Relaxed surfaces of Pr6SiP4 (Cmcm)

Miller indices refer to the conventional cell with roughly a = 4.2 Å, b = 13.8 Å, c = 21.0 Å. A slab's termination, or an adsorbate's site, needn't be the most stable one. Unless it was free, the lattice is the bulk crystal's, which may come from another functional.

A (130) slab (32 P, 48 Pr and 8 Si atoms, net moment 3.5 μB), relaxed in r2SCAN+rVV10:
88
Lattice="9.3316 0 0 0 21.0768 0 0 0 28.2538" pbc="T T F"
Pr 8.145 15.808 8.017
Si 5.206 15.808 8.096
P 9.244 13.261 8.622
Pr 2.729 14.013 8.6
Pr 2.729 17.602 8.6
P 9.244 18.354 8.622
Pr 6.421 12.35 9.079
Pr 6.421 19.265 9.079
P 3.629 11.447 9.199
P 3.629 20.168 9.199
Pr 0.81 10.591 9.603
Pr 0.81 21.024 9.603
P 7.313 0.833 9.689
P 7.313 9.706 9.689
Pr 4.517 1.679 10.107
Pr 4.517 8.86 10.107
P 1.735 2.717 10.237
P 1.735 7.821 10.237
Pr 8.237 3.306 10.618
Pr 8.237 7.232 10.618
Pr 2.849 5.269 11.046
Si 5.857 5.269 10.958
Pr 5.462 15.808 11.031
Si 2.447 15.808 11.097
Pr 9.188 14.013 11.517
Pr 9.188 17.602 11.517
P 6.397 13.205 11.784
P 6.397 18.41 11.784
Pr 3.6 12.297 12.086
Pr 3.6 19.318 12.086
P 0.805 11.441 12.32
P 0.805 20.174 12.32
Pr 7.323 10.554 12.603
Pr 7.323 21.062 12.603
P 4.507 0.901 12.831
P 4.507 9.637 12.831
Pr 1.71 1.769 13.098
Pr 1.71 8.769 13.098
P 8.252 2.672 13.379
P 8.252 7.866 13.379
Pr 5.454 3.459 13.638
Pr 5.454 7.079 13.638
Si 2.857 5.269 14.053
Pr 2.617 15.808 14.071
Pr 9.198 5.269 14.183
Si 8.959 15.808 14.201
Pr 6.361 13.997 14.616
Pr 6.361 17.618 14.616
P 3.564 13.211 14.875
P 3.564 18.404 14.875
Pr 0.774 12.308 15.156
Pr 0.774 19.308 15.156
P 7.308 11.439 15.422
P 7.308 20.176 15.422
Pr 4.492 0.015 15.651
Pr 4.492 10.523 15.651
P 1.679 0.902 15.934
P 1.679 9.636 15.934
Pr 8.215 1.759 16.168
Pr 8.215 8.78 16.168
P 5.418 2.667 16.47
P 5.418 7.871 16.47
Pr 2.628 3.475 16.737
Pr 2.628 7.064 16.737
Si 0.037 5.269 17.157
Pr 6.354 5.269 17.223
Pr 8.966 15.808 17.208
Si 5.958 15.808 17.296
Pr 3.578 13.845 17.635
Pr 3.578 17.77 17.635
P 0.749 13.255 18.017
P 0.749 18.36 18.017
Pr 7.299 12.217 18.147
Pr 7.299 19.398 18.147
P 4.502 11.371 18.565
P 4.502 20.244 18.565
Pr 1.674 0.053 18.651
Pr 1.674 10.486 18.651
P 8.186 0.909 19.054
P 8.186 9.629 19.054
Pr 5.394 1.811 19.175
Pr 5.394 8.727 19.175
P 2.571 2.723 19.631
P 2.571 7.815 19.631
Pr 9.086 3.475 19.654
Pr 9.086 7.064 19.654
Pr 3.67 5.269 20.236
Si 6.609 5.269 20.158

A (132) slab (32 P, 48 Pr and 8 Si atoms, net moment 4.1 μB), relaxed in r2SCAN+rVV10:
88
Lattice="9.3316 0 0 -3.6625 21.9688 0 0 0 28.5751" pbc="T T F"
Pr 5.279 15.255 8.01
P 2.669 15.981 8.422
Pr -0.046 16.843 9.001
P 6.405 17.525 9.255
P -0.04 10.283 9.708
P 1.746 4.605 9.816
P 7.355 6.551 9.794
P 3.651 8.434 9.786
Pr 2.775 1.992 9.946
Pr 0.844 7.44 9.942
Pr 6.478 9.252 9.894
Pr 2.751 11.057 9.881
Pr -1.084 12.935 9.882
Si 5.32 13.052 9.948
Pr 3.623 18.334 9.92
Si 5.498 2.602 9.992
Pr 8.218 3.887 10.018
Pr 4.551 5.599 9.972
P 0.792 19.249 10.23
Pr 2.695 14.549 10.923
Pr -2.031 19.769 10.879
P 4.601 20.791 11.244
P -0.109 15.204 11.308
Pr 1.802 21.502 11.668
Pr 6.418 15.977 11.848
P 3.626 16.799 12.337
P 6.43 9.39 12.716
Pr -0.107 10.228 12.707
Si 2.828 1.165 12.78
P 8.256 3.765 12.846
Pr 1.707 4.744 12.82
P 4.502 5.708 12.828
Pr 7.339 6.589 12.812
P 0.818 7.531 12.788
Pr 3.608 8.461 12.791
Si 2.499 11.99 12.782
Pr 5.507 12.102 12.777
Pr 0.81 17.601 12.818
Pr -0.16 1.031 12.872
Pr 5.414 3.019 12.926
P -2.007 18.358 13.308
Pr -0.142 13.686 13.829
Pr 4.515 19.141 13.762
P 1.744 19.998 14.234
P 6.409 14.327 14.341
Pr -1.037 20.638 14.746
Pr 3.638 15.184 14.813
P 0.828 15.967 15.267
Pr 6.401 9.337 15.649
P 7.313 6.648 15.747
P 3.559 8.591 15.729
Pr 2.643 11.325 15.703
Pr 6.309 0.254 15.798
Si -0.016 0.366 15.793
Pr 8.207 3.895 15.784
P 1.666 4.825 15.787
Pr 4.477 5.767 15.763
Pr 0.776 7.612 15.755
Si -0.344 11.191 15.796
Pr -1.988 16.724 15.757
Pr 2.591 2.128 15.868
P 5.385 2.966 15.859
P 4.527 17.526 16.238
Pr 1.735 18.347 16.727
Pr 6.351 12.823 16.907
P 3.552 13.534 17.331
P -1.07 19.121 17.267
Pr 0.852 14.556 17.696
Pr 5.457 19.775 17.652
P -1.97 15.076 18.346
Pr 1.64 4.916 18.633
Pr 7.264 6.757 18.603
Pr 3.597 8.469 18.557
Si 6.317 9.754 18.583
Pr -0.292 10.364 18.629
Si 2.833 21.272 18.627
Pr 9.065 1.298 18.694
Pr 5.337 3.104 18.681
Pr 4.53 15.991 18.655
Pr -0.095 21.389 18.693
P 8.165 3.922 18.789
P 4.46 5.805 18.781
P 0.738 7.751 18.759
P 2.524 2.073 18.867
P 1.748 16.8 19.321
Pr -1.132 17.481 19.575
P 5.484 18.343 20.153
Pr 2.874 19.07 20.565

A (001) slab (8 P, 12 Pr and 2 Si atoms, net moment 1.5 μB), relaxed in r2SCAN+rVV10 with the first 12 atoms held:
22
Lattice="4.1993 0 0 2.0996 6.8849 0 0 0 34.8207" pbc="T T F"
P 2.1 1.892 12.137
Pr 4.199 3.78 12.979
P 2.1 5.644 13.919
Pr 2.1 0.635 14.686
Si 4.199 2.237 16.502
Pr 2.1 4.367 16.502
Pr 2.1 0.635 18.318
P 2.1 5.644 19.086
Pr 4.199 3.78 20.026
P 2.1 1.892 20.868
Pr 0 0 21.772
P 4.199 4.993 22.675
Pr 4.199 6.302 7.873
P 4.199 1.207 8.474
Pr 2.1 3.067 9.505
P 4.199 4.973 10.325
Pr 2.1 6.873 11.242
Pr 2.1 3.115 23.558
P 4.199 1.226 24.521
Pr 4.199 6.207 25.233
Si 2.1 4.366 26.462
Pr 4.199 2.531 27.01

A (012) slab (24 P, 36 Pr and 6 Si atoms, net moment 5.2 μB), relaxed in r2SCAN+rVV10 with the first 34 atoms held:
66
Lattice="4.1993 0 0 0 34.6794 0 0 0 30.1853" pbc="T T F"
P 0 22.517 12.205
Si 0 26.849 12.268
P 2.1 31.124 12.287
Pr 0 9.732 12.438
Pr 2.1 24.473 12.736
P 0 0.016 12.776
P 2.1 3.576 13.225
Pr 0 13.799 13.264
Pr 2.1 28.54 13.562
P 0 7.148 13.714
Si 2.1 11.423 13.733
P 2.1 15.755 13.795
Pr 0 32.148 14.037
Pr 0 17.807 14.181
Pr 2.1 1.004 14.592
P 2.1 19.818 14.66
Pr 0 4.53 15.093
Pr 0 21.87 15.093
P 2.1 23.922 15.525
Pr 2.1 8.056 15.593
Pr 0 25.933 16.004
Pr 0 11.592 16.149
P 2.1 27.984 16.39
P 0 1.912 16.472
Si 2.1 32.316 16.452
Pr 2.1 15.199 16.623
Pr 0 29.94 16.921
P 2.1 5.484 16.96
P 0 9.044 17.409
Pr 2.1 19.267 17.449
Pr 0 34.008 17.747
P 2.1 12.615 17.898
Si 0 16.891 17.917
P 0 21.223 17.98
Pr 0 0.548 7.971
Pr 2.1 4.285 8.312
P 0 32.72 9.11
Pr 2.1 8.33 9.164
P 2.1 1.684 9.486
P 0 10.269 9.535
Si 0 5.873 9.64
Pr 2.1 12.282 10.21
P 0 14.294 10.463
Pr 0 30.322 10.559
Pr 2.1 33.739 10.922
Pr 2.1 16.383 10.979
P 0 18.413 11.33
Pr 0 2.623 11.422
Pr 2.1 20.443 11.847
Pr 2.1 6.122 11.997
Pr 2.1 2.938 18.188
Pr 2.1 23.297 18.338
Pr 0 6.437 18.763
P 0 25.327 18.855
Pr 2.1 27.357 19.206
Pr 2.1 10.001 19.264
Pr 0 13.418 19.627
P 0 29.445 19.722
Pr 2.1 31.458 19.975
Si 0 3.187 20.545
P 0 33.47 20.65
P 2.1 7.377 20.699
Pr 2.1 0.73 21.021
P 0 11.02 21.076
Pr 2.1 4.775 21.874
Pr 0 8.513 22.214

A (001) slab (16 P, 24 Pr and 4 Si atoms, net moment 3.7 μB), relaxed in r2SCAN+rVV10:
44
Lattice="4.1993 0 0 0 13.7698 0 0 0 36.6368" pbc="T T F"
Pr 0 11.227 7.815
Si 2.1 9.423 8.439
Pr 0 7.478 9.549
Pr 2.1 0.594 9.648
P 2.1 5.593 10.31
P 0 12.573 10.324
Pr 0 3.832 11.325
Pr 2.1 10.623 11.273
P 2.1 1.886 12.13
P 0 8.752 12.147
Pr 2.1 6.877 13.012
Pr 0 13.759 13.048
P 0 4.976 13.962
P 2.1 11.87 13.958
Pr 2.1 3.083 14.798
Pr 0 9.976 14.768
P 0 1.224 15.733
P 2.1 8.107 15.719
Pr 0 6.239 16.505
Pr 2.1 13.122 16.508
Pr 0 2.499 18.323
Si 2.1 4.63 18.304
Pr 2.1 9.384 18.313
Si 0 11.515 18.332
Pr 0 6.237 20.129
Pr 2.1 13.124 20.132
P 0 1.222 20.918
P 2.1 8.109 20.903
Pr 0 9.968 21.838
Pr 2.1 3.091 21.869
P 0 4.985 22.678
P 2.1 11.861 22.675
Pr 2.1 6.874 23.589
Pr 0 13.762 23.625
P 2.1 1.868 24.49
P 0 8.771 24.507
Pr 2.1 10.717 25.311
Pr 0 3.738 25.364
P 2.1 5.689 26.313
P 0 12.478 26.326
Pr 0 7.479 26.989
Pr 2.1 0.594 27.087
Si 0 2.538 28.198
Pr 2.1 4.342 28.822

A (131) slab (32 P, 48 Pr and 8 Si atoms, net moment 3.9 μB), relaxed in r2SCAN+rVV10 with the first 32 atoms held:
88
Lattice="9.3316 0 0 2.8345 21.3033 0 0 0 28.8144" pbc="T T F"
P 3.641 18.646 12.056
Pr 10.16 19.501 12.456
P 7.346 20.355 12.856
Pr 5.467 14.084 13.074
Si 2.479 14.068 13.184
Pr 4.536 21.148 13.25
Pr 9.211 12.203 13.382
P 6.409 11.403 13.551
P 8.24 0.733 13.675
Pr 3.617 10.43 13.702
P 10.138 9.557 13.851
Pr 9.211 15.797 13.911
Pr 7.325 8.624 13.989
Pr 5.439 1.451 14.067
P 4.512 7.69 14.126
Pr 1.701 6.818 14.275
P 6.409 16.515 14.302
P 8.24 5.845 14.427
Pr 5.439 5.045 14.595
Pr 3.617 17.403 14.727
Si 2.84 3.18 14.793
Pr 9.183 3.164 14.904
P 10.138 18.196 15.121
Pr 7.325 19.05 15.521
P 4.512 19.905 15.922
Pr 2.633 13.634 16.139
Si 8.976 13.617 16.249
Pr 11.033 20.698 16.316
Pr 6.376 11.753 16.448
P 3.575 10.953 16.616
P 5.406 0.283 16.741
Pr 10.114 9.98 16.767
Pr 5.296 16.629 7.973
P 2.691 17.41 8.27
Pr 9.283 18.298 8.735
P 6.417 19.05 8.924
Pr 3.631 19.915 9.498
P 10.122 20.787 9.721
Pr 8.239 14.505 10.141
Si 5.305 14.621 10.141
Pr 4.477 0.198 10.264
P 9.278 11.854 10.404
Pr 2.735 12.633 10.474
P 1.717 1.228 10.576
P 3.646 10.011 10.736
Pr 6.459 10.876 10.753
Pr 2.698 16.261 10.915
P 7.326 8.186 11.002
Pr 10.16 9.08 11.038
Pr 8.216 1.779 11.053
P 9.228 16.956 11.22
P 1.741 6.261 11.312
Pr 4.519 7.294 11.315
Pr 8.243 5.606 11.607
Si 5.822 3.657 11.673
Pr 6.435 17.826 11.673
Pr 2.817 3.617 11.799
P 7.305 9.094 16.894
Pr 4.488 8.184 17.03
Pr 2.613 1.02 17.13
Pr 6.343 15.358 17.078
P 1.674 7.248 17.2
Pr 8.198 6.392 17.316
P 3.537 16.051 17.434
P 5.407 5.438 17.501
Pr 2.619 4.59 17.654
Pr 10.134 17.047 17.674
Si 9.364 2.731 17.835
Pr 6.338 2.744 17.882
P 7.323 17.736 18.274
Pr 4.5 18.651 18.489
P 11.01 19.443 19.032
Pr 9.045 13.149 19.186
Si 6.324 12.54 19.282
Pr 8.206 20.292 19.274
Pr 3.601 11.253 19.426
Pr 7.27 9.585 19.713
P 10.079 10.579 19.711
P 5.402 21.159 19.875
Pr 9.077 0.59 20.02
Pr 1.661 7.746 20.004
P 4.472 8.65 20.019
Pr 5.37 5.952 20.289
P 8.18 6.813 20.277
Pr 9.071 4.187 20.535
P 2.559 4.938 20.616
Pr 3.665 2.313 20.825
Si 6.606 2.299 20.777

A (133) slab (32 P, 48 Pr and 8 Si atoms, net moment 4.5 μB), relaxed in r2SCAN+rVV10 with the first 34 atoms held:
88
Lattice="9.3316 0 0 -0.8279 23.0353 0 0 0 27.6872" pbc="T T F"
Pr 3.662 16.785 11.819
Pr 2.714 12.827 12.235
P 0.849 17.502 12.432
Si 2.012 22.215 12.563
Pr 8.355 22.17 12.665
P -0.088 13.415 12.804
Pr 5.439 1.03 12.868
P 8.24 1.846 12.919
Pr 1.701 2.824 13.032
Pr 7.37 18.161 13.023
P 4.512 3.705 13.121
Pr 7.325 4.642 13.237
P 0.807 5.578 13.352
Pr 3.617 6.459 13.441
Pr 6.452 14.158 13.45
P 6.409 7.437 13.554
Pr -0.121 8.253 13.605
P 4.578 18.904 13.669
Pr 5.467 10.149 13.808
Si 2.479 10.104 13.91
P 3.641 14.817 14.041
Pr 1.777 19.492 14.238
Pr 0.828 15.534 14.654
Pr -0.121 11.577 15.07
P 7.346 16.251 15.267
Si 8.509 20.965 15.398
Pr 5.52 20.92 15.5
P 6.409 12.165 15.639
Pr 1.777 22.815 15.703
P 5.406 0.596 15.754
Pr 8.198 1.574 15.867
Pr 4.536 16.911 15.858
P 1.677 2.455 15.955
Pr 4.49 3.392 16.071
Pr 2.628 16.708 8.01
P -0.008 17.379 8.455
Pr 6.561 18.01 9.127
Pr 5.369 14.001 9.488
P 3.678 18.808 9.512
Pr 2.784 0.419 9.855
Si 5.503 1.028 9.921
P 2.693 14.633 9.908
P 1.748 3.031 10.031
Pr 8.225 2.304 10.129
P 7.356 4.974 10.245
Pr 4.553 3.997 10.287
Pr 0.859 19.354 10.332
Pr 0.84 5.839 10.505
P 3.65 6.837 10.477
P -0.04 8.688 10.615
Pr 6.48 7.636 10.708
Pr -0.039 15.449 10.656
P 7.428 20.179 10.774
Pr 2.739 9.426 10.912
Si 5.324 11.488 11.115
Pr 8.254 11.3 11.166
P 6.454 16.039 11.155
Pr 4.64 20.782 11.328
P 7.313 4.272 16.16
Pr 0.766 5.248 16.276
P 3.551 6.191 16.373
Pr 6.37 6.934 16.389
Pr 3.647 12.919 16.451
P 1.755 17.655 16.536
Si 8.916 8.637 16.605
Pr 2.556 8.908 16.623
P 0.779 13.578 16.919
Pr 8.288 18.263 16.997
Pr 7.345 14.405 17.389
Pr 6.314 10.167 17.885
Pr 2.746 19.809 18.125
Si 5.677 19.64 18.207
P 3.695 10.722 18.31
P 4.567 15.123 18.256
Pr 8.255 21.652 18.402
Pr 1.663 15.656 18.539
Pr 5.352 0.42 18.604
P 1.709 22.402 18.676
P 8.183 1.21 18.835
Pr 1.663 2.222 18.798
Pr 7.298 4.056 19.014
P 4.485 3.088 19.062
Pr 3.633 5.773 19.163
P 0.781 5.023 19.273
P 8.319 16.465 19.27
Si 6.408 7.051 19.35
Pr -0.194 7.661 19.364
Pr 5.748 17.151 19.783

A (133) slab (32 P, 48 Pr and 8 Si atoms, net moment 4.2 μB), relaxed in r2SCAN+rVV10 with the first 33 atoms held:
88
Lattice="9.3316 0 0 -0.8279 23.0353 0 0 0 28.9015" pbc="T T F"
P 4.578 18.904 12.049
Pr 5.467 10.149 12.187
Si 2.479 10.104 12.289
P 3.641 14.817 12.42
Pr 1.777 19.492 12.617
Pr 0.828 15.534 13.033
Pr -0.121 11.577 13.45
P 7.346 16.251 13.647
Si 8.509 20.965 13.778
Pr 5.52 20.92 13.88
P 6.409 12.165 14.018
P 5.406 0.596 14.133
Pr 1.777 22.815 14.082
Pr 8.198 1.574 14.246
Pr 4.536 16.911 14.238
P 1.677 2.455 14.335
Pr 4.49 3.392 14.451
P 7.304 4.328 14.567
Pr 0.783 5.209 14.655
Pr 3.617 12.908 14.664
P 3.575 6.187 14.768
Pr 6.376 7.003 14.819
P 1.743 17.654 14.883
Pr 2.633 8.899 15.022
Si 8.976 8.854 15.124
P 0.807 13.567 15.255
Pr 8.274 18.242 15.452
Pr 7.325 14.284 15.868
Pr 6.376 10.327 16.285
P 4.512 15.001 16.481
Si 5.674 19.715 16.612
Pr 2.686 19.67 16.714
P 3.575 10.914 16.853
Pr 5.336 14.119 7.944
P 2.691 14.677 8.431
Pr -0.017 15.432 9.165
P 6.448 16.153 9.501
Pr 8.292 11.39 9.58
Si 5.566 11.94 9.785
Pr 3.632 16.741 10.306
Pr 2.735 12.763 10.631
P 0.809 17.575 10.771
Pr 8.457 22.196 11.069
Si 1.835 22.831 11.142
P 8.238 1.773 11.246
P -0.079 13.428 11.165
Pr 5.382 1.069 11.343
Pr 1.713 2.757 11.501
P 4.509 3.738 11.458
Pr 7.321 18.056 11.503
Pr 7.326 4.602 11.721
P 0.806 5.583 11.704
Pr 6.435 14.143 11.817
Pr 3.623 6.422 11.925
P 6.433 7.427 11.871
Pr -0.112 8.208 12.142
Pr 8.281 21.544 16.907
Pr 5.365 0.316 17.04
P 1.738 22.392 16.999
Pr 1.721 15.688 17.071
P 8.181 1.207 17.155
Pr 1.66 2.174 17.282
P 4.466 3.088 17.407
Pr 0.859 11.814 17.427
Pr 7.243 4.054 17.538
Pr 3.599 5.797 17.597
P 0.731 5.074 17.727
Si 6.253 7.157 17.739
P 8.26 16.392 17.731
Pr 8.973 7.724 17.831
P 7.37 12.246 18.145
Pr 5.461 16.982 18.217
Pr 4.532 13.082 18.611
P 1.749 13.768 19.402
Si 2.86 18.355 19.39
Pr -0.069 18.428 19.454
Pr 5.428 20.318 19.592
Pr 8.205 14.418 19.76
Pr 1.695 22.116 19.803
P 8.224 21.043 19.868
Pr 8.178 0.829 19.978
P 4.515 22.912 20.019
Pr 4.544 2.588 20.194
P 1.666 1.772 20.293
P 7.271 3.515 20.462
Pr 0.552 4.305 20.46
P 5.477 15.171 20.458
Pr 2.867 15.849 20.955

A (013) slab (32 P, 48 Pr and 8 Si atoms, net moment 7.2 μB), relaxed in r2SCAN+rVV10 with the first 48 atoms held:
88
Lattice="4.1993 0 0 0 46.3757 0 0 0 32.0457" pbc="T T F"
P 2.1 3.669 12.63
P 0 0.068 12.793
P 2.1 42.861 12.994
P 0 39.26 13.158
Si 2.1 35.052 13.911
Pr 0 12.114 14.038
Pr 0 16.263 14.117
Pr 2.1 8.48 14.223
Pr 0 4.902 14.314
P 2.1 18.283 14.286
Pr 0 20.37 14.295
P 2.1 22.435 14.403
Pr 2.1 1.343 14.458
Pr 0 24.531 14.458
P 2.1 26.627 14.513
Pr 0 28.692 14.622
P 2.1 30.779 14.631
Pr 0 44.16 14.602
Pr 2.1 40.583 14.694
Pr 0 32.799 14.8
Pr 0 36.949 14.879
Si 2.1 14.011 15.006
P 0 9.802 15.759
P 2.1 6.201 15.922
P 0 2.618 16.123
P 2.1 45.393 16.287
Si 0 41.184 17.04
Pr 2.1 18.246 17.167
Pr 2.1 22.396 17.246
Pr 2.1 11.035 17.443
Pr 0 14.612 17.352
P 0 24.416 17.415
Pr 2.1 26.503 17.424
P 0 28.568 17.532
Pr 0 7.476 17.587
Pr 2.1 30.664 17.587
P 0 32.76 17.643
Pr 2.1 3.917 17.731
Pr 0 0.34 17.823
Pr 2.1 34.825 17.751
P 0 36.912 17.76
Pr 2.1 38.932 17.929
Pr 2.1 43.081 18.008
Si 0 20.143 18.135
P 2.1 15.935 18.888
P 0 12.334 19.052
P 2.1 8.751 19.252
P 0 5.15 19.416
Pr 0 46.243 7.83
Pr 0 3.991 7.901
P 2.1 5.956 7.916
P 2.1 10.08 8.178
Pr 2.1 42.52 8.162
Pr 0 8.057 8.3
Pr 0 12.199 8.285
P 2.1 14.27 8.252
P 2.1 18.456 8.32
Pr 0 16.296 8.427
Pr 0 20.318 8.576
Si 2.1 1.678 8.849
P 0 43.904 9.461
P 2.1 40.26 9.74
Pr 2.1 5.89 10.859
Pr 2.1 10.108 11.041
Pr 0 2.34 11.119
P 0 12.128 11.144
Pr 2.1 14.207 11.187
Pr 2.1 45.173 11.19
P 0 16.273 11.285
Pr 2.1 18.378 11.344
Pr 0 41.589 11.342
P 0 20.489 11.369
Pr 2.1 22.556 11.509
P 0 24.691 11.452
Pr 2.1 38.17 11.593
Pr 2.1 26.563 11.714
Si 0 7.827 11.78
Si 2.1 1.461 19.733
Pr 0 17.086 20.408
Pr 2.1 13.645 20.695
Pr 0 10.035 20.869
Pr 0 2.846 21.049
Pr 2.1 6.519 20.97
P 0 15.005 22.281
P 2.1 11.383 22.613
Si 0 7.657 22.885
Pr 0 12.791 23.878
Pr 2.1 9.039 24.235

A (025) slab (24 P, 36 Pr and 6 Si atoms, net moment 5.4 μB), relaxed in r2SCAN+rVV10 with the first 35 atoms held:
66
Lattice="4.1993 0 0 2.0996 40.3643 0 0 0 29.3034" pbc="T T F"
P 2.1 17.271 12.198
Pr 4.199 19.351 12.369
Si 2.1 12.956 12.585
P 2.1 21.401 12.637
P 4.199 38.273 12.7
P 4.199 1.511 12.815
P 2.1 5.099 12.893
Pr 4.199 23.487 12.854
P 4.199 8.702 13.009
P 2.1 25.573 13.072
Si 2.1 34.018 13.124
Pr 4.199 27.623 13.34
P 2.1 29.703 13.511
Pr 4.199 31.704 13.836
Pr 4.199 35.835 14.236
Pr 2.1 39.472 14.333
Pr 2.1 2.682 14.519
Pr 4.199 6.241 14.652
Pr 2.1 9.8 14.784
Pr 4.199 13.374 14.97
Pr 2.1 17.011 15.068
Pr 2.1 21.142 15.468
P 4.199 23.143 15.793
Pr 2.1 25.223 15.964
Si 4.199 18.828 16.18
P 4.199 27.273 16.232
P 4.199 3.78 16.295
P 2.1 7.383 16.41
Pr 2.1 29.359 16.449
P 4.199 10.97 16.488
P 2.1 14.573 16.604
P 4.199 31.445 16.667
Si 4.199 39.89 16.719
Pr 2.1 33.494 16.935
P 4.199 35.575 17.106
Pr 2.1 5.289 7.929
Pr 4.199 1.548 7.974
Pr 2.1 9.404 8.352
P 4.199 11.36 8.533
Si 4.199 7.01 9.087
Pr 2.1 13.427 9.061
P 4.199 15.447 9.088
Pr 2.1 17.562 9.349
P 2.1 2.828 9.372
P 2.1 39.536 9.368
P 4.199 19.633 9.452
Pr 2.1 21.638 9.781
P 4.199 23.81 9.861
Pr 2.1 25.651 10.26
Pr 2.1 0.372 11.07
Pr 2.1 37.309 11.054
Pr 4.199 3.957 11.198
Pr 2.1 7.496 11.404
Pr 4.199 11.094 11.467
Pr 4.199 15.273 11.941
Pr 2.1 37.562 17.363
Pr 4.199 1.33 17.768
Pr 2.1 5.003 17.972
Pr 4.199 8.535 18.117
Pr 2.1 12.149 18.227
Pr 4.199 15.599 18.212
Si 4.199 6.013 19.948
P 4.199 13.382 19.915
P 2.1 9.746 19.964
Pr 4.199 11.049 21.333
Pr 2.1 7.284 21.401

A (025) slab (24 P, 36 Pr and 6 Si atoms, net moment 7.6 μB), relaxed in r2SCAN+rVV10 with the first 25 atoms held:
66
Lattice="4.1993 0 0 2.0996 40.3643 0 0 0 26.2128" pbc="T T F"
Pr 2.1 37.174 11.243
Pr 2.1 0.369 11.375
Pr 4.199 3.928 11.507
Pr 2.1 7.502 11.693
Pr 4.199 11.139 11.791
Pr 4.199 15.27 12.191
P 2.1 17.271 12.516
Pr 4.199 19.351 12.687
Si 2.1 12.956 12.903
P 2.1 21.401 12.955
P 4.199 38.273 13.018
P 4.199 1.511 13.134
P 2.1 5.099 13.211
Pr 4.199 23.487 13.173
P 4.199 8.702 13.327
P 2.1 25.573 13.39
Si 2.1 34.018 13.442
Pr 4.199 27.623 13.658
P 2.1 29.703 13.829
Pr 4.199 31.704 14.154
Pr 4.199 35.835 14.554
Pr 2.1 39.472 14.652
Pr 2.1 2.682 14.838
Pr 4.199 6.241 14.97
Pr 2.1 9.8 15.102
Pr 2.1 34.846 7.966
Pr 4.199 38.433 8.016
Pr 4.199 1.686 8.143
Pr 2.1 5.322 8.221
Pr 2.1 9.404 8.643
P 4.199 11.363 8.842
Pr 2.1 13.425 9.312
Si 4.199 7.05 9.374
P 4.199 15.438 9.362
P 2.1 32.561 9.469
P 4.199 35.998 9.502
Pr 2.1 17.589 9.643
P 2.1 39.579 9.577
P 2.1 2.861 9.672
P 4.199 19.62 9.744
Pr 2.1 21.693 10.104
P 4.199 23.783 10.21
Pr 2.1 25.772 10.492
Si 4.199 28.013 10.602
Pr 2.1 29.996 10.879
Pr 4.199 33.627 11.072
Pr 4.199 13.23 15.441
Pr 2.1 17.176 15.489
Si 4.199 19.169 15.725
Pr 2.1 21.315 15.877
P 4.199 23.3 16.132
Pr 2.1 25.343 16.258
P 2.1 14.653 16.481
P 4.199 27.407 16.595
P 4.199 3.744 16.672
Pr 2.1 29.422 16.702
P 2.1 7.357 16.759
P 4.199 10.751 16.833
P 4.199 31.56 16.975
Si 4.199 39.92 16.961
Pr 2.1 33.569 17.069
P 4.199 35.614 17.512
Pr 2.1 37.577 17.696
Pr 4.199 1.283 18.124
Pr 2.1 4.893 18.212
Pr 4.199 8.505 18.261

A (013) slab (32 P, 48 Pr and 8 Si atoms, net moment 9 μB), relaxed in r2SCAN+rVV10 with the first 26 atoms held:
88
Lattice="4.1993 0 0 0 46.3757 0 0 0 28.9167" pbc="T T F"
P 2.1 3.669 12.63
P 0 0.068 12.793
P 2.1 42.861 12.994
P 0 39.26 13.158
Si 2.1 35.052 13.911
Pr 0 12.114 14.038
Pr 0 16.263 14.117
Pr 2.1 8.48 14.223
Pr 0 4.902 14.314
P 2.1 18.283 14.286
Pr 0 20.37 14.295
P 2.1 22.435 14.403
Pr 2.1 1.343 14.458
Pr 0 24.531 14.458
P 2.1 26.627 14.513
Pr 0 28.692 14.622
P 2.1 30.779 14.631
Pr 0 44.16 14.602
Pr 2.1 40.583 14.694
Pr 0 32.799 14.8
Pr 0 36.949 14.879
Si 2.1 14.011 15.006
P 0 9.802 15.759
P 2.1 6.201 15.922
P 0 2.618 16.123
P 2.1 45.393 16.287
Pr 0 46.324 7.809
Pr 0 4.016 7.892
P 2.1 5.976 7.903
Pr 2.1 42.72 7.998
P 2.1 10.075 8.174
Pr 0 39.137 8.214
Pr 0 8.058 8.29
Pr 0 12.182 8.283
P 2.1 14.248 8.251
P 2.1 18.419 8.299
Pr 0 16.252 8.424
Pr 0 20.261 8.536
Si 2.1 1.751 8.858
P 0 43.986 9.444
P 2.1 40.384 9.641
P 0 36.979 9.782
P 2.1 33.117 10.472
Pr 2.1 5.882 10.849
Pr 2.1 10.088 11.036
Pr 0 2.355 11.127
P 0 12.105 11.141
Pr 2.1 14.173 11.195
Pr 2.1 45.184 11.192
P 0 16.244 11.286
Pr 2.1 18.339 11.339
P 0 20.437 11.312
Pr 0 41.654 11.348
Pr 0 34.619 11.389
Pr 2.1 38.046 11.43
Pr 2.1 22.525 11.548
P 0 24.534 11.464
Pr 2.1 26.535 11.6
Si 0 28.676 11.572
Pr 2.1 30.679 11.669
Si 0 7.815 11.777
Si 0 41.273 16.974
Pr 2.1 18.241 17.236
Pr 0 14.622 17.332
Pr 2.1 22.47 17.31
Pr 2.1 11.042 17.402
Si 0 20.25 17.383
P 0 24.484 17.429
Pr 2.1 26.565 17.38
Pr 2.1 30.696 17.519
Pr 2.1 34.879 17.521
Pr 0 7.485 17.584
P 0 28.665 17.576
P 0 32.869 17.634
Pr 2.1 3.889 17.747
Pr 0 0.348 17.84
P 0 36.985 17.837
Pr 2.1 38.954 17.889
Pr 2.1 43.095 17.954
P 2.1 15.795 18.865
P 0 12.359 19.051
P 2.1 8.796 19.272
P 0 5.176 19.493
Si 2.1 1.465 19.738
Pr 2.1 13.62 20.511
Pr 0 10.074 20.737
Pr 2.1 6.483 20.903
Pr 0 2.819 21.102
